Relaxed surfaces of SrCa3Lu8O16 (Pmc21)

Miller indices refer to the conventional cell with roughly a = 3.3 Å, b = 23.2 Å, c = 9.8 Å. A slab's termination, or an adsorbate's site, needn't be the most stable one. Unless it was free, the lattice is the bulk crystal's, which may come from another functional.

A (010) slab (6 Ca, 16 Lu, 32 O and 2 Sr atoms), relaxed in r2SCAN:
56
Lattice="3.2956 0 0 0 9.7677 0 0 0 37.8433" pbc="T T F"
O 0 0.252 7.986
O 1.648 6.963 8.466
Ca 0 2.301 8.74
Lu 0 5.724 8.925
Lu 1.648 9.079 8.901
O 1.648 4.084 9.004
O 1.648 1.421 10.154
O 0 8.55 10.581
O 0 5.573 11.015
Lu 1.648 4.043 11.466
Lu 0 0.732 11.584
Ca 1.648 7.323 11.865
O 0 2.844 12.336
O 1.648 0.251 12.838
O 1.648 5.077 13.348
O 0 7.686 13.867
Ca 1.648 2.383 14.268
Lu 0 5.603 14.625
Lu 1.648 8.963 14.7
O 0 0.726 15.122
O 0 3.597 15.667
O 1.648 6.076 16.147
O 1.648 8.98 16.912
Lu 1.648 4.081 17.206
Lu 0 0.7 17.304
Sr 0 7.239 17.761
O 1.648 2.032 17.994
O 0 4.704 18.474
O 0 9.588 19.37
O 1.648 6.915 19.849
Sr 0 2.355 20.082
Lu 0 5.583 20.54
Lu 1.648 8.965 20.638
O 1.648 4.096 20.932
O 1.648 1.192 21.697
O 0 8.481 22.177
O 0 5.61 22.721
Lu 1.648 4.079 23.144
Lu 0 0.719 23.218
Ca 1.648 7.267 23.575
O 0 2.802 23.976
O 1.648 0.193 24.495
O 1.648 5.135 25.006
O 0 7.728 25.507
Ca 1.648 2.439 25.979
Lu 0 5.616 26.26
Lu 1.648 8.927 26.377
O 0 0.689 26.828
O 0 3.666 27.263
O 1.648 6.305 27.689
O 1.648 8.968 28.84
Lu 0 0.84 28.918
Lu 1.648 4.195 28.943
Ca 0 7.185 29.104
O 1.648 2.079 29.378
O 0 5.136 29.858

A (001) slab (12 Ca, 32 Lu, 64 O and 4 Sr atoms), relaxed in r2SCAN with the first 64 atoms held:
112
Lattice="3.2956 0 0 0 23.2072 0 0 0 34.8553" pbc="T T F"
O 1.648 10.81 12.143
O 1.648 22.295 12.142
Sr 0 1.153 12.504
Ca 0 12.763 12.485
Ca 1.648 7.023 12.584
Ca 1.648 18.56 12.597
O 0 5.02 12.884
O 0 16.555 12.88
O 0 8.483 13.682
O 0 20.038 13.69
Lu 1.648 4.286 14.233
Lu 1.648 10.01 14.197
O 1.648 13.582 14.198
Lu 1.648 15.799 14.21
Lu 1.648 21.559 14.206
O 1.648 2.08 14.253
O 0 11.222 14.817
O 0 22.842 14.8
O 1.648 6.294 15.034
O 1.648 17.809 15.023
Lu 0 1.673 15.733
Lu 0 7.471 15.724
Lu 0 13.195 15.714
O 0 15.423 15.736
Lu 0 18.99 15.713
O 0 3.904 15.758
O 1.648 9.004 16.227
O 1.648 20.509 16.182
O 1.648 0.913 17.026
O 1.648 12.397 17.027
Ca 0 10.445 17.369
Sr 0 22.054 17.388
Ca 1.648 4.648 17.481
Ca 1.648 16.185 17.468
O 0 6.652 17.763
O 0 18.187 17.768
O 0 3.169 18.574
O 0 14.725 18.566
Lu 1.648 1.648 19.089
Lu 1.648 7.409 19.094
O 1.648 9.625 19.082
Lu 1.648 13.197 19.08
Lu 1.648 18.921 19.117
O 1.648 21.127 19.136
O 0 0.365 19.684
O 0 11.986 19.701
O 1.648 5.398 19.907
O 1.648 16.913 19.918
Lu 0 4.217 20.597
O 0 7.784 20.62
Lu 0 10.012 20.598
Lu 0 15.736 20.608
O 0 19.303 20.642
Lu 0 21.534 20.617
O 1.648 2.698 21.066
O 1.648 14.203 21.111
O 1.648 10.81 21.91
O 1.648 22.295 21.91
Sr 0 1.153 22.271
Ca 0 12.763 22.253
Ca 1.648 7.023 22.352
Ca 1.648 18.56 22.365
O 0 16.555 22.647
O 0 5.02 22.651
Ca 1.648 4.843 7.985
Ca 1.648 16.388 8.002
O 0 6.446 8.1
O 0 17.978 8.111
O 0 3.201 8.675
O 0 14.752 8.72
Lu 1.648 7.46 9.324
Lu 1.648 19.005 9.334
Lu 1.648 1.704 9.378
O 1.648 9.558 9.411
Lu 1.648 13.267 9.44
O 1.648 21.101 9.381
O 0 0.529 9.943
O 0 12.135 10.03
O 1.648 5.38 10.222
O 1.648 16.924 10.244
Lu 0 10.018 10.704
Lu 0 21.584 10.659
Lu 0 4.263 10.876
O 0 7.731 10.879
Lu 0 15.806 10.889
O 0 19.292 10.874
O 1.648 2.695 11.237
O 1.648 14.231 11.32
O 0 8.491 23.503
O 0 20.053 23.527
Lu 1.648 10.064 23.908
O 1.648 13.516 23.949
O 1.648 1.995 24.033
Lu 1.648 21.616 23.955
Lu 1.648 4.272 24.124
Lu 1.648 15.795 24.085
O 0 11.179 24.565
O 0 22.776 24.61
O 1.648 6.399 24.775
O 1.648 17.925 24.753
O 0 3.83 25.435
Lu 0 7.525 25.381
O 0 15.355 25.399
Lu 0 19.046 25.376
Lu 0 1.731 25.546
Lu 0 13.261 25.491
O 1.648 9.007 26.099
O 1.648 20.511 26.104
O 1.648 12.234 26.713
O 1.648 0.76 26.788
Ca 0 10.64 26.805
Sr 0 22.231 27.016
